Relaxed structures from a DFT study of Zr(NMe2)4 adsorbed on bare W(110)

They can include metastable forms and reference structures, such as a clean host or a free molecule. Learned potentials proposed many of the starting structures, and made any amorphous part.

A slab (C8H24N4W64Zr), relaxed in r2SCAN+rVV10 with the first 32 atoms held:
101
Lattice="10.9511 0 0 -3.6504 10.3248 0 0 0 31" pbc="T T F"
W 0.913 1.291 5
W 3.65 1.291 5
W 6.388 1.291 5
W 9.126 1.291 5
W 0 3.872 5
W 2.738 3.872 5
W 5.476 3.872 5
W 8.213 3.872 5
W -0.913 6.453 5
W 1.825 6.453 5
W 4.563 6.453 5
W 7.301 6.453 5
W -1.825 9.034 5
W 0.913 9.034 5
W 3.65 9.034 5
W 6.388 9.034 5
W 0 0 7.235
W 2.738 0 7.235
W 5.476 0 7.235
W 8.213 0 7.235
W -0.913 2.581 7.235
W 1.825 2.581 7.235
W 4.563 2.581 7.235
W 7.301 2.581 7.235
W -1.825 5.162 7.235
W 0.913 5.162 7.235
W 3.65 5.162 7.235
W 6.388 5.162 7.235
W -2.738 7.744 7.235
W 0 7.744 7.235
W 2.738 7.744 7.235
W 5.476 7.744 7.235
W 0.908 1.29 9.472
W 3.651 1.291 9.472
W 6.373 1.306 9.483
W 9.124 1.292 9.466
W -0.004 3.873 9.463
W 2.754 3.86 9.487
W 5.454 3.887 9.494
W 8.195 3.881 9.483
W 1.842 6.441 9.481
W 4.58 6.442 9.487
W -0.907 6.451 9.471
W 7.3 6.453 9.471
W -1.826 9.035 9.476
W 0.917 9.03 9.471
W 3.648 9.038 9.463
W 6.387 9.039 9.471
W 8.221 0.02 11.623
W 10.943 0.006 11.641
W 1.797 2.554 11.599
W 7.293 2.588 11.607
W 10.023 2.567 11.623
W -1.804 5.165 11.616
W 0.881 5.157 11.626
W -0.003 7.746 11.634
W -2.724 7.755 11.615
W 2.731 7.775 11.628
W 5.491 7.781 11.598
W -0.917 10.309 11.617
W 1.83 10.305 11.615
W 4.535 2.547 11.805
W 3.652 5.16 11.775
W 6.412 5.202 11.802
H 0.991 5.53 13.842
H 2.385 7.534 13.835
N 3.126 5.534 13.953
H 5.627 0.254 14.142
N 4.627 2.136 14.068
H 8.95 4.989 14.118
N 6.836 5.267 14.065
H 1.747 3.94 14.213
H 4.143 7.383 14.195
H 6.687 1.654 14.309
H 2.512 2.179 14.32
H 8.009 3.506 14.308
Zr 4.911 4.281 14.337
H 6.054 7.231 14.321
H 3.227 0.575 14.397
C 1.834 5.009 14.381
C 3.172 6.929 14.373
H 7.809 7.129 14.372
C 5.698 1.274 14.575
C 8.023 4.567 14.564
C 3.385 1.63 14.674
C 6.881 6.61 14.664
H 1.633 5.221 15.44
H 2.911 7.053 15.433
H 5.625 1.155 15.665
H 8.124 4.689 15.652
H 3.433 1.701 15.77
H 6.847 6.546 15.762
H 6.343 3.296 16.245
N 4.604 4.5 16.397
C 5.69 3.757 17.003
H 2.958 5.654 16.985
C 3.77 5.074 17.42
H 5.333 2.933 17.64
H 6.344 4.395 17.62
H 3.319 4.3 18.063
H 4.34 5.744 18.083

A slab (C8H24N4W64Zr), relaxed in r2SCAN+rVV10 with the first 32 atoms held:
101
Lattice="10.9511 0 0 -3.6504 10.3248 0 0 0 31" pbc="T T F"
W 0.913 1.291 5
W 3.65 1.291 5
W 6.388 1.291 5
W 9.126 1.291 5
W 0 3.872 5
W 2.738 3.872 5
W 5.476 3.872 5
W 8.213 3.872 5
W -0.913 6.453 5
W 1.825 6.453 5
W 4.563 6.453 5
W 7.301 6.453 5
W -1.825 9.034 5
W 0.913 9.034 5
W 3.65 9.034 5
W 6.388 9.034 5
W 0 0 7.235
W 2.738 0 7.235
W 5.476 0 7.235
W 8.213 0 7.235
W -0.913 2.581 7.235
W 1.825 2.581 7.235
W 4.563 2.581 7.235
W 7.301 2.581 7.235
W -1.825 5.162 7.235
W 0.913 5.162 7.235
W 3.65 5.162 7.235
W 6.388 5.162 7.235
W -2.738 7.744 7.235
W 0 7.744 7.235
W 2.738 7.744 7.235
W 5.476 7.744 7.235
W 0.913 1.29 9.476
W 3.652 1.286 9.471
W 6.39 1.287 9.463
W 9.122 1.295 9.471
W -0.006 3.874 9.471
W 2.738 3.872 9.472
W 5.459 3.883 9.487
W 8.197 3.884 9.481
W 1.844 6.444 9.483
W 4.585 6.438 9.493
W -0.908 6.452 9.463
W 7.285 6.465 9.487
W -1.82 9.035 9.471
W 0.915 9.033 9.466
W 3.666 9.019 9.483
W 6.388 9.034 9.471
W 0.006 0.017 11.615
W 8.209 0.02 11.616
W 4.548 2.545 11.598
W -0.909 2.579 11.634
W 1.811 2.571 11.616
W 7.307 2.55 11.627
W -1.793 5.167 11.627
W 0.893 5.16 11.616
W 2.747 7.738 11.608
W -2.708 7.77 11.598
W 0.016 7.758 11.623
W -0.904 10.319 11.641
W 1.817 10.305 11.623
W 3.628 5.124 11.804
W 6.386 5.164 11.774
W 5.505 7.778 11.803
H 7.64 2.785 13.837
H 9.046 4.773 13.84
N 6.913 4.791 13.952
N 3.209 5.066 14.065
H 1.098 5.36 14.13
N 5.426 8.196 14.064
H 4.456 10.094 14.119
H 5.884 2.949 14.199
H 8.307 6.373 14.202
H 3.977 3.095 14.316
Zr 5.135 6.051 14.335
H 2.051 6.835 14.309
H 7.54 8.122 14.312
H 3.375 8.711 14.308
H 2.225 3.212 14.384
C 6.858 3.396 14.374
C 8.209 5.306 14.377
H 6.851 9.738 14.38
C 2.031 5.775 14.57
C 4.37 9.079 14.565
C 3.159 3.724 14.667
C 6.676 8.687 14.663
H 7.12 3.274 15.434
H 8.41 5.099 15.436
H 1.938 5.66 15.659
H 4.45 9.212 15.653
H 3.204 3.79 15.764
H 6.631 8.624 15.761
H 3.725 7.066 16.239
N 5.444 5.833 16.394
H 7.077 4.661 16.986
C 4.376 6.604 16.998
C 6.266 5.245 17.419
H 3.716 5.986 17.629
H 4.752 7.431 17.621
H 5.686 4.575 18.074
H 6.718 6.011 18.07

A slab (C8H24N4W64Zr), relaxed in r2SCAN+rVV10 with the first 32 atoms held:
101
Lattice="10.9511 0 0 -3.6504 10.3248 0 0 0 31" pbc="T T F"
W 0.913 1.291 5
W 3.65 1.291 5
W 6.388 1.291 5
W 9.126 1.291 5
W 0 3.872 5
W 2.738 3.872 5
W 5.476 3.872 5
W 8.213 3.872 5
W -0.913 6.453 5
W 1.825 6.453 5
W 4.563 6.453 5
W 7.301 6.453 5
W -1.825 9.034 5
W 0.913 9.034 5
W 3.65 9.034 5
W 6.388 9.034 5
W 0 0 7.235
W 2.738 0 7.235
W 5.476 0 7.235
W 8.213 0 7.235
W -0.913 2.581 7.235
W 1.825 2.581 7.235
W 4.563 2.581 7.235
W 7.301 2.581 7.235
W -1.825 5.162 7.235
W 0.913 5.162 7.235
W 3.65 5.162 7.235
W 6.388 5.162 7.235
W -2.738 7.744 7.235
W 0 7.744 7.235
W 2.738 7.744 7.235
W 5.476 7.744 7.235
W 0.928 1.275 9.483
W 3.65 1.29 9.472
W 6.393 1.291 9.472
W 9.129 1.289 9.466
W 0.002 3.867 9.463
W 2.734 3.876 9.471
W 5.476 3.871 9.476
W 8.214 3.867 9.471
W -0.929 6.464 9.487
W 1.809 6.465 9.481
W 4.557 6.455 9.471
W 7.301 6.453 9.471
W -1.804 9.019 9.494
W 0.897 9.046 9.487
W 3.655 9.033 9.463
W 6.407 9.025 9.483
W 5.506 0.027 11.598
W 8.23 0.014 11.623
W 1.821 2.6 11.616
W 4.568 2.598 11.616
W 7.309 2.575 11.641
W 10.031 2.561 11.623
W 0.919 5.13 11.627
W 9.111 5.125 11.598
W 3.654 5.16 11.634
W 6.374 5.152 11.616
W 2.77 7.748 11.627
W 5.456 7.741 11.616
W -3.641 10.318 11.608
W 2.767 0.034 11.803
W -0.002 7.744 11.774
W 8.191 7.704 11.804
H 1.253 5.361 13.83
H 2.66 7.351 13.837
N 0.527 7.367 13.951
N 2.689 0.446 14.065
H 1.713 2.34 14.13
N 7.772 7.643 14.066
H 5.661 7.935 14.129
H -0.503 5.526 14.197
H 1.919 8.95 14.204
H 4.804 0.378 14.31
H 0.636 0.953 14.312
H 8.541 5.673 14.317
Zr -1.252 8.626 14.336
H 6.612 9.411 14.31
H 4.11 1.991 14.382
H 6.789 5.788 14.381
C 0.472 5.972 14.37
C 1.823 7.882 14.376
C 1.63 1.323 14.571
C 6.593 8.351 14.57
C 3.939 0.939 14.664
C 7.722 6.301 14.666
H 0.737 5.847 15.428
H 2.024 7.673 15.435
H 1.71 1.45 15.66
H 6.499 8.235 15.659
H 3.895 0.873 15.761
H 7.765 6.365 15.763
H -2.667 9.623 16.247
N -0.944 8.395 16.394
H 0.693 7.225 16.978
C -2.016 9.155 17.004
C -0.12 7.803 17.415
H -2.675 8.529 17.627
H -1.644 9.978 17.635
H -0.698 7.127 18.065
H 0.33 8.565 18.072

A slab (C8H24N4W64Zr), relaxed in r2SCAN+rVV10 with the first 32 atoms held:
101
Lattice="10.9511 0 0 -3.6504 10.3248 0 0 0 31" pbc="T T F"
W 0.913 1.291 5
W 3.65 1.291 5
W 6.388 1.291 5
W 9.126 1.291 5
W 0 3.872 5
W 2.738 3.872 5
W 5.476 3.872 5
W 8.213 3.872 5
W -0.913 6.453 5
W 1.825 6.453 5
W 4.563 6.453 5
W 7.301 6.453 5
W -1.825 9.034 5
W 0.913 9.034 5
W 3.65 9.034 5
W 6.388 9.034 5
W 0 0 7.235
W 2.738 0 7.235
W 5.476 0 7.235
W 8.213 0 7.235
W -0.913 2.581 7.235
W 1.825 2.581 7.235
W 4.563 2.581 7.235
W 7.301 2.581 7.235
W -1.825 5.162 7.235
W 0.913 5.162 7.235
W 3.65 5.162 7.235
W 6.388 5.162 7.235
W -2.738 7.744 7.235
W 0 7.744 7.235
W 2.738 7.744 7.235
W 5.476 7.744 7.235
W 0.905 1.291 9.475
W 3.645 1.284 9.453
W 6.385 1.29 9.47
W 9.104 1.306 9.5
W 0 3.872 9.477
W 2.739 3.868 9.471
W 5.476 3.872 9.488
W 8.212 3.875 9.471
W 1.848 6.437 9.5
W -0.905 6.453 9.475
W 4.566 6.454 9.47
W 7.306 6.46 9.453
W -1.825 9.034 9.48
W 0.915 9.027 9.473
W 3.65 9.034 9.477
W 6.386 9.041 9.473
W 2.743 0.007 11.624
W 4.536 2.547 11.606
W -0.901 2.583 11.634
W 1.821 2.574 11.62
W -1.821 5.169 11.62
W 0.902 5.16 11.634
W 6.415 5.197 11.607
W 0 7.745 11.648
W 5.478 7.75 11.618
W 8.208 7.736 11.624
W 2.735 7.756 11.632
W -3.65 10.323 11.648
W 1.823 10.318 11.618
W 4.566 10.312 11.633
W 7.264 2.605 11.857
W 3.687 5.138 11.857
N 7.433 2.505 13.989
N 3.519 5.237 13.989
H 9.556 2.574 14.183
H 1.396 5.172 14.183
H 8.181 0.542 14.33
H 6.408 0.67 14.29
H 2.219 3.584 14.29
Zr 5.474 3.869 14.325
H 8.731 4.161 14.29
H 4.549 7.07 14.291
H 2.776 7.202 14.332
H 4.278 0.765 14.399
H 6.68 6.967 14.403
C 7.316 1.177 14.609
C 8.651 3.106 14.552
C 2.3 4.639 14.552
C 3.64 6.565 14.61
C 4.012 1.164 15.379
C 6.942 6.567 15.384
H 2.914 1.118 15.451
N 4.49 2.52 15.537
N 6.459 5.213 15.542
H 8.04 6.608 15.459
H 8.664 3.007 15.645
H 2.287 4.738 15.645
H 7.307 1.26 15.706
H 3.649 6.481 15.707
H 4.424 0.5 16.155
H 6.532 7.233 16.159
C 4.07 3.042 16.827
C 6.872 4.689 16.833
H 6.629 3.628 16.936
H 4.312 4.104 16.932
H 2.984 2.94 16.955
H 7.959 4.79 16.966
H 4.55 2.505 17.66
H 6.391 5.226 17.665

A slab (C8H24N4W64Zr), relaxed in r2SCAN+rVV10 with the first 32 atoms held:
101
Lattice="10.9511 0 0 -3.6504 10.3248 0 0 0 31" pbc="T T F"
W 0.913 1.291 5
W 3.65 1.291 5
W 6.388 1.291 5
W 9.126 1.291 5
W 0 3.872 5
W 2.738 3.872 5
W 5.476 3.872 5
W 8.213 3.872 5
W -0.913 6.453 5
W 1.825 6.453 5
W 4.563 6.453 5
W 7.301 6.453 5
W -1.825 9.034 5
W 0.913 9.034 5
W 3.65 9.034 5
W 6.388 9.034 5
W 0 0 7.235
W 2.738 0 7.235
W 5.476 0 7.235
W 8.213 0 7.235
W -0.913 2.581 7.235
W 1.825 2.581 7.235
W 4.563 2.581 7.235
W 7.301 2.581 7.235
W -1.825 5.162 7.235
W 0.913 5.162 7.235
W 3.65 5.162 7.235
W 6.388 5.162 7.235
W -2.738 7.744 7.235
W 0 7.744 7.235
W 2.738 7.744 7.235
W 5.476 7.744 7.235
W 0.89 1.307 9.487
W 3.639 1.29 9.47
W 6.383 1.289 9.468
W 9.108 1.303 9.481
W -0.011 3.879 9.479
W 2.742 3.869 9.466
W 5.482 3.853 9.475
W 8.214 3.867 9.507
W 1.829 6.449 9.469
W 4.58 6.439 9.478
W 7.307 6.44 9.491
W -0.91 6.472 9.469
W 0.915 9.04 9.47
W 3.652 9.025 9.464
W 6.399 9.034 9.476
W -1.825 9.052 9.461
W 1.847 2.601 11.618
W 4.53 2.579 11.633
W 0.952 5.182 11.625
W 3.668 5.179 11.622
W 2.751 7.732 11.638
W 0.016 7.778 11.631
W 5.446 7.758 11.631
W -0.933 10.313 11.634
W 1.796 10.298 11.59
W 4.55 10.29 11.606
W 7.294 10.303 11.633
W 7.272 2.518 11.727
W -1.795 5.197 11.705
W 8.19 7.754 11.664
W -0.896 2.591 11.815
W 6.375 5.183 11.773
H -0.263 6.122 12.727
C 8.202 6.212 13.531
H 7.95 7.364 13.569
N 6.956 5.509 13.837
H 4.771 2.055 14.011
N 6.864 2.394 14.005
N -0.562 2.503 13.98
H 9.87 0.443 14.156
H 8.043 0.635 14.208
H 1.521 2.902 14.203
H 5.256 3.773 14.155
Zr 8.478 3.826 14.212
H 6.305 0.379 14.342
H 0.487 4.343 14.254
C 5.516 2.761 14.448
H -2.071 6.236 14.418
H 0.599 0.824 14.521
C 0.539 3.29 14.549
H 5.876 7.186 14.531
C 7.122 1.071 14.592
C 10.516 1.188 14.625
C 6.16 6.174 14.864
H 5.237 5.627 15.058
H 5.406 2.657 15.538
H 0.532 3.227 15.646
H 7.189 1.128 15.691
H 10.281 1.243 15.699
H 6.735 6.261 15.796
H -0.42 5.719 15.943
N 8.931 4.375 16.18
C -1.064 5.31 16.726
H 7.319 3.165 16.794
C 8.07 3.845 17.215
H -1.566 6.157 17.22
H -0.413 4.839 17.479
H 7.523 4.641 17.744
H 8.634 3.278 17.971

A slab (C8H24N4W64Zr), relaxed in r2SCAN+rVV10 with the first 32 atoms held:
101
Lattice="10.9511 0 0 -3.6504 10.3248 0 0 0 31" pbc="T T F"
W 0.913 1.291 5
W 3.65 1.291 5
W 6.388 1.291 5
W 9.126 1.291 5
W 0 3.872 5
W 2.738 3.872 5
W 5.476 3.872 5
W 8.213 3.872 5
W -0.913 6.453 5
W 1.825 6.453 5
W 4.563 6.453 5
W 7.301 6.453 5
W -1.825 9.034 5
W 0.913 9.034 5
W 3.65 9.034 5
W 6.388 9.034 5
W 0 0 7.235
W 2.738 0 7.235
W 5.476 0 7.235
W 8.213 0 7.235
W -0.913 2.581 7.235
W 1.825 2.581 7.235
W 4.563 2.581 7.235
W 7.301 2.581 7.235
W -1.825 5.162 7.235
W 0.913 5.162 7.235
W 3.65 5.162 7.235
W 6.388 5.162 7.235
W -2.738 7.744 7.235
W 0 7.744 7.235
W 2.738 7.744 7.235
W 5.476 7.744 7.235
W -0.001 3.835 9.444
W 0.914 1.283 9.47
W 3.637 1.302 9.498
W 6.366 1.305 9.491
W 9.116 1.284 9.474
W 2.743 3.865 9.501
W 5.462 3.873 9.479
W 8.212 3.87 9.46
W -0.906 6.448 9.476
W 1.827 6.454 9.491
W 4.561 6.473 9.47
W 7.306 6.452 9.466
W -1.813 9.025 9.477
W 0.924 9.028 9.492
W 3.653 9.049 9.467
W 6.399 9.035 9.478
W 7.308 2.604 11.634
W 10.005 2.572 11.603
W 6.409 5.181 11.618
W 9.117 5.174 11.62
W -2.697 7.735 11.649
W 5.507 7.763 11.61
W -0.894 10.294 11.625
W 4.565 10.29 11.639
W 7.295 10.305 11.605
W 0.836 5.171 11.654
W 3.766 5.235 11.678
W 2.737 7.721 11.729
W 0.02 7.758 11.684
W 1.814 10.317 11.655
W 1.777 2.501 11.776
W 4.567 2.645 11.857
H 2.208 4.228 12.412
H 6.943 0.886 12.72
C 1.432 6.488 13.254
N 2.874 6.348 13.493
H -0.733 2.313 14.007
N 1.389 2.502 14.027
N 4.872 2.729 14.088
H 0.903 6.928 14.112
H -0.131 3.981 14.211
Zr 3.024 3.959 14.218
H 2.521 0.727 14.304
H 4.415 0.669 14.329
H 6.933 3.248 14.282
H 5.828 4.628 14.26
H 0.784 0.528 14.499
C 0.063 2.942 14.474
H 3.182 8.203 14.51
C 5.941 3.595 14.617
C 3.452 7.147 14.61
H 4.539 7.064 14.57
C 1.625 1.209 14.69
H 6.035 1.131 14.833
C 4.988 1.454 14.821
H -0.052 2.806 15.558
H 3.092 6.781 15.575
H 5.939 3.599 15.713
H 1.298 5.066 15.708
H 1.727 1.343 15.778
H 4.648 1.556 15.861
N 3.127 4.15 16.295
C 1.868 4.799 16.615
H 1.208 4.16 17.22
H 2.012 5.743 17.164
H 4.763 3.296 17.291
C 3.845 3.841 17.505
H 4.117 4.752 18.061
H 3.241 3.221 18.185

A slab (C8H24N4W64Zr), relaxed in r2SCAN+rVV10 with the first 32 atoms held:
101
Lattice="10.9511 0 0 -3.6504 10.3248 0 0 0 31" pbc="T T F"
W 0.913 1.291 5
W 3.65 1.291 5
W 6.388 1.291 5
W 9.126 1.291 5
W 0 3.872 5
W 2.738 3.872 5
W 5.476 3.872 5
W 8.213 3.872 5
W -0.913 6.453 5
W 1.825 6.453 5
W 4.563 6.453 5
W 7.301 6.453 5
W -1.825 9.034 5
W 0.913 9.034 5
W 3.65 9.034 5
W 6.388 9.034 5
W 0 0 7.235
W 2.738 0 7.235
W 5.476 0 7.235
W 8.213 0 7.235
W -0.913 2.581 7.235
W 1.825 2.581 7.235
W 4.563 2.581 7.235
W 7.301 2.581 7.235
W -1.825 5.162 7.235
W 0.913 5.162 7.235
W 3.65 5.162 7.235
W 6.388 5.162 7.235
W -2.738 7.744 7.235
W 0 7.744 7.235
W 2.738 7.744 7.235
W 5.476 7.744 7.235
W 0.912 1.283 9.474
W 3.649 1.289 9.474
W 6.389 1.292 9.462
W 9.129 1.295 9.476
W 0.004 3.867 9.482
W 2.733 3.871 9.477
W 5.465 3.885 9.485
W 8.216 3.873 9.469
W 1.835 6.443 9.488
W -0.911 6.452 9.464
W 4.549 6.471 9.492
W 7.284 6.46 9.487
W -1.819 9.028 9.466
W 0.925 9.021 9.475
W 3.671 9.023 9.482
W 6.389 9.034 9.475
W 0.007 0.007 11.621
W 2.745 0.001 11.643
W 5.496 0.024 11.61
W 8.237 0.014 11.606
W 4.626 2.552 11.627
W 7.312 2.587 11.637
W 10.025 2.581 11.637
W -1.819 5.147 11.628
W 0.891 5.149 11.635
W 6.383 5.149 11.615
W -2.71 7.749 11.604
W -0.023 7.748 11.63
W 1.824 2.572 11.679
W 3.635 5.147 11.782
W 2.73 7.773 11.752
W 5.505 7.751 11.811
H 3.11 1.625 12.705
C 2.064 4.258 13.446
H 1.905 3.188 13.763
N 3.381 4.714 13.896
H 1.224 4.788 13.945
H 0.087 8.214 13.916
N 2.222 8.17 13.939
H 1.658 10.227 13.985
H 4.293 2.796 14.129
N 5.867 7.63 14.113
H 3.397 9.914 14.228
H 6.639 5.652 14.26
H 0.813 6.623 14.311
Zr 3.864 6.799 14.312
H 7.857 6.907 14.375
C 0.935 7.696 14.44
H 7.145 9.296 14.386
C 2.401 9.528 14.445
H 5.432 9.681 14.48
C 4.13 3.74 14.682
C 6.823 6.657 14.66
C 6.172 8.924 14.741
H 5.121 4.131 14.918
H 0.808 7.938 15.504
H 2.214 9.579 15.527
H 3.606 3.502 15.615
H 6.761 6.624 15.759
H 6.229 8.828 15.835
H 2 4.927 16.281
N 3.343 6.536 16.331
H 4.408 8.316 16.719
C 2.413 5.65 16.987
C 3.786 7.576 17.236
H 1.568 6.202 17.429
H 2.939 8.123 17.682
H 2.886 5.087 17.808
H 4.387 7.178 18.068

A slab (C8H24N4W64Zr), relaxed in rev-vdW-DF2 with the first 32 atoms held:
101
Lattice="10.9873 0 0 -3.6624 10.3589 0 0 0 31.1023" pbc="T T F"
W 0.916 1.295 5.016
W 3.662 1.295 5.016
W 6.409 1.295 5.016
W 9.156 1.295 5.016
W 0 3.885 5.016
W 2.747 3.885 5.016
W 5.494 3.885 5.016
W 8.24 3.885 5.016
W -0.916 6.474 5.016
W 1.831 6.474 5.016
W 4.578 6.474 5.016
W 7.325 6.474 5.016
W -1.831 9.064 5.016
W 0.916 9.064 5.016
W 3.662 9.064 5.016
W 6.409 9.064 5.016
W 0 0 7.259
W 2.747 0 7.259
W 5.494 0 7.259
W 8.24 0 7.259
W -0.916 2.59 7.259
W 1.831 2.59 7.259
W 4.578 2.59 7.259
W 7.325 2.59 7.259
W -1.831 5.179 7.259
W 0.916 5.179 7.259
W 3.662 5.179 7.259
W 6.409 5.179 7.259
W -2.747 7.77 7.259
W 0 7.77 7.259
W 2.747 7.77 7.259
W 5.494 7.77 7.259
W 0.932 1.28 9.51
W 3.662 1.293 9.501
W 6.415 1.295 9.5
W 9.159 1.293 9.495
W 0.002 3.88 9.49
W 2.744 3.889 9.498
W 5.495 3.884 9.502
W 8.242 3.88 9.5
W -0.933 6.487 9.517
W 1.812 6.488 9.508
W 4.573 6.475 9.498
W 7.327 6.475 9.501
W -1.808 9.048 9.523
W 0.897 9.076 9.517
W 3.667 9.063 9.49
W 6.429 9.054 9.51
W 5.526 0.028 11.634
W 1.829 2.612 11.645
W 9.14 5.14 11.634
W 5.472 7.764 11.645
W -3.649 10.349 11.644
W 8.259 0.013 11.658
W 4.585 2.609 11.651
W 7.333 2.583 11.675
W 10.065 2.568 11.657
W 0.92 5.15 11.652
W 3.666 5.177 11.667
W 6.393 5.166 11.651
W 2.776 7.775 11.652
W 2.78 0.034 11.842
W 8.219 7.726 11.841
W -0.008 7.774 11.819
H 1.244 5.395 13.893
H 2.654 7.397 13.893
N 0.511 7.409 14.006
N 2.683 0.464 14.104
H 1.693 2.364 14.149
N 7.781 7.672 14.104
H 5.658 7.965 14.148
H -0.523 5.557 14.249
H 1.906 9.006 14.246
H 0.614 0.962 14.324
H 6.616 9.453 14.325
H 4.805 0.4 14.366
H 4.103 2.024 14.421
H 8.556 5.696 14.368
H 6.79 5.808 14.414
C 0.456 6.009 14.433
C 1.81 7.932 14.432
Zr -1.277 8.671 14.378
C 1.61 1.34 14.597
C 6.594 8.387 14.597
C 3.93 0.966 14.712
C 7.726 6.328 14.711
H 0.714 5.888 15.503
H 2.01 7.733 15.503
H 1.677 1.474 15.695
H 6.491 8.28 15.694
H 3.877 0.908 15.818
H 7.756 6.396 15.817
H -2.743 9.708 16.343
N -1.005 8.479 16.456
H 0.649 7.299 17.02
C -2.071 9.239 17.088
C -0.169 7.877 17.468
H -2.715 8.603 17.733
H -1.681 10.063 17.723
H -0.745 7.189 18.123
H 0.286 8.642 18.134

A slab (C8H24N4W64Zr), relaxed in vdW-DF2 with the first 32 atoms held:
101
Lattice="11.2424 0 0 -3.7475 10.5994 0 0 0 31.8246" pbc="T T F"
W 0.937 1.325 5.133
W 3.747 1.325 5.133
W 6.558 1.325 5.133
W 9.369 1.325 5.133
W 0 3.975 5.133
W 2.811 3.975 5.133
W 5.622 3.975 5.133
W 8.431 3.975 5.133
W -0.937 6.625 5.133
W 1.873 6.625 5.133
W 4.684 6.625 5.133
W 7.495 6.625 5.133
W -1.874 9.274 5.133
W 0.937 9.274 5.133
W 3.747 9.274 5.133
W 6.558 9.274 5.133
W 0 0 7.427
W 2.811 0 7.427
W 5.622 0 7.427
W 8.431 0 7.427
W -0.937 2.65 7.427
W 1.873 2.65 7.427
W 4.684 2.65 7.427
W 7.495 2.65 7.427
W -1.874 5.299 7.427
W 0.937 5.299 7.427
W 3.747 5.299 7.427
W 6.558 5.299 7.427
W -2.811 7.95 7.427
W 0 7.95 7.427
W 2.811 7.95 7.427
W 5.622 7.95 7.427
W 0.956 1.308 9.734
W 3.747 1.321 9.728
W 6.563 1.323 9.723
W 9.37 1.324 9.719
W 0.001 3.972 9.711
W 2.811 3.978 9.715
W 5.623 3.973 9.725
W 8.436 3.971 9.723
W 1.852 6.64 9.731
W 4.682 6.623 9.715
W 7.499 6.627 9.728
W 3.751 9.274 9.711
W 6.58 9.262 9.734
W -0.958 6.646 9.751
W -1.848 9.257 9.766
W 0.909 9.287 9.752
W 5.648 0.023 11.912
W 8.445 0.008 11.93
W 7.505 2.643 11.949
W 10.302 2.634 11.93
W 1.875 2.68 11.907
W 4.692 2.667 11.923
W 0.94 5.272 11.906
W 3.75 5.298 11.935
W 6.545 5.285 11.922
W 9.359 5.266 11.912
W 5.594 7.937 11.908
W 2.839 7.956 11.906
W -3.741 10.593 11.913
W -0.006 7.956 12.147
W 2.839 0.038 12.152
W 8.407 7.908 12.15
N 2.703 0.464 14.534
N 0.482 7.626 14.508
H 2.626 7.644 14.547
N 7.971 7.869 14.534
H 1.649 2.334 14.645
H 1.234 5.62 14.577
H 5.846 8.168 14.629
H -0.523 5.749 14.74
H 1.877 9.237 14.73
H 4.829 0.453 14.829
H 0.616 0.913 14.76
H 8.748 5.887 14.815
Zr -1.323 8.884 14.809
H 6.793 9.648 14.769
H 4.098 2.051 14.896
H 6.994 5.992 14.884
C 0.417 6.221 15.01
C 1.776 8.188 14.994
C 6.772 8.595 15.048
C 1.588 1.312 15.052
C 3.951 0.998 15.168
C 7.924 6.508 15.159
H 1.637 1.391 16.145
H 0.533 6.181 16.1
H 1.874 8.088 16.082
H 6.704 8.507 16.14
H 3.885 0.923 16.262
H 7.971 6.588 16.253
N -1.225 8.82 16.96
H -3.002 10.01 16.953
H 0.481 7.686 17.514
C -2.308 9.544 17.656
C -0.338 8.235 17.972
H -2.897 8.871 18.298
H -1.911 10.345 18.299
H -0.883 7.537 18.629
H 0.1 9.01 18.621

A slab (C8H24N4W64Zr), relaxed in rev-vdW-DF2 with the first 32 atoms held:
101
Lattice="10.9873 0 0 -3.6624 10.3589 0 0 0 31.1023" pbc="T T F"
W 0.916 1.295 5.016
W 3.662 1.295 5.016
W 6.409 1.295 5.016
W 9.156 1.295 5.016
W 0 3.885 5.016
W 2.747 3.885 5.016
W 5.494 3.885 5.016
W 8.24 3.885 5.016
W -0.916 6.474 5.016
W 1.831 6.474 5.016
W 4.578 6.474 5.016
W 7.325 6.474 5.016
W -1.831 9.064 5.016
W 0.916 9.064 5.016
W 3.662 9.064 5.016
W 6.409 9.064 5.016
W 0 0 7.259
W 2.747 0 7.259
W 5.494 0 7.259
W 8.24 0 7.259
W -0.916 2.59 7.259
W 1.831 2.59 7.259
W 4.578 2.59 7.259
W 7.325 2.59 7.259
W -1.831 5.179 7.259
W 0.916 5.179 7.259
W 3.662 5.179 7.259
W 6.409 5.179 7.259
W -2.747 7.77 7.259
W 0 7.77 7.259
W 2.747 7.77 7.259
W 5.494 7.77 7.259
W 0.919 1.286 9.497
W 3.649 1.31 9.528
W 6.384 1.31 9.52
W 9.145 1.286 9.501
W -0.001 3.845 9.47
W 2.753 3.877 9.531
W 5.479 3.885 9.51
W 8.24 3.884 9.487
W -0.908 6.468 9.507
W 1.834 6.475 9.517
W 4.577 6.495 9.495
W 7.33 6.472 9.494
W -1.818 9.054 9.505
W 0.927 9.058 9.518
W 3.666 9.078 9.492
W 6.421 9.064 9.504
W 10.035 2.577 11.631
W 5.527 7.791 11.641
W 7.317 10.336 11.639
W 7.329 2.616 11.665
W 0.839 5.189 11.686
W 6.436 5.202 11.655
W 9.147 5.19 11.655
W 3.785 5.255 11.712
W -2.704 7.761 11.684
W 0.02 7.787 11.717
W -0.899 10.326 11.661
W 4.582 10.324 11.671
W 1.817 10.353 11.684
W 1.782 2.499 11.811
W 2.742 7.746 11.754
W 4.578 2.661 11.9
H 2.226 4.239 12.434
H 6.97 0.888 12.762
C 1.438 6.515 13.291
N 2.885 6.37 13.535
H -0.757 2.316 14.027
N 1.375 2.508 14.061
N 4.874 2.764 14.139
H -0.15 3.998 14.229
H 0.902 6.948 14.158
H 2.52 0.73 14.348
H 6.94 3.299 14.332
Zr 3.006 3.985 14.253
H 5.818 4.68 14.29
H 4.415 0.695 14.381
H 0.771 0.523 14.536
C 0.043 2.951 14.5
H 3.204 8.242 14.539
H 4.569 7.093 14.597
C 3.474 7.178 14.646
C 1.614 1.214 14.732
C 5.938 3.645 14.664
H 6.057 1.156 14.863
C 5.001 1.483 14.87
H -0.081 2.82 15.593
H 3.121 6.817 15.625
H 1.709 1.352 15.829
H 5.934 3.664 15.769
H 1.22 5.124 15.75
H 4.678 1.582 15.924
N 3.055 4.203 16.338
C 1.799 4.864 16.662
H 1.955 5.82 17.206
H 4.709 3.348 17.327
H 1.137 4.231 17.287
C 3.785 3.897 17.547
H 4.062 4.817 18.103
H 3.181 3.275 18.241
